Relaxed structures from a DFT study of the 180° domain wall on (11-20) in wurtzite GaN

They can include metastable forms and reference structures, such as a clean host or a free molecule. Learned potentials proposed many of the starting structures, and made any amorphous part.

The unit cell (GaN), relaxed in r2SCAN+rVV10:
{"group": "P6_3mc", "cell": {"a": 3.05, "c": 5.277}, "sites": [["Ga", "2b", "1/3", "2/3", 0.0671], ["N", "2b", "1/3", "2/3", 0.4329]]}

The unit cell (GaN), relaxed in LDA:
{"group": "P6_3mc", "cell": {"a": 3.027, "c": 5.244}, "sites": [["Ga", "2b", "1/3", "2/3", 0.0674], ["N", "2b", "1/3", "2/3", 0.4326]]}

The unit cell (GaN), relaxed in HSE06:
{"group": "P6_3mc", "cell": {"a": 3.057, "c": 5.28}, "sites": [["Ga", "2b", "1/3", "2/3", 0.0668], ["N", "2b", "1/3", "2/3", 0.4332]]}

The unit cell (GaN), relaxed in r2SCAN:
{"group": "P6_3mc", "cell": {"a": 3.056, "c": 5.285}, "sites": [["Ga", "2b", "1/3", "2/3", 0.067], ["N", "2b", "1/3", "2/3", 0.433]]}

The unit cell (GaN), relaxed in PBEsol:
{"group": "P6_3mc", "cell": {"a": 3.055, "c": 5.288}, "sites": [["Ga", "2b", "1/3", "2/3", 0.0672], ["N", "2b", "1/3", "2/3", 0.4328]]}
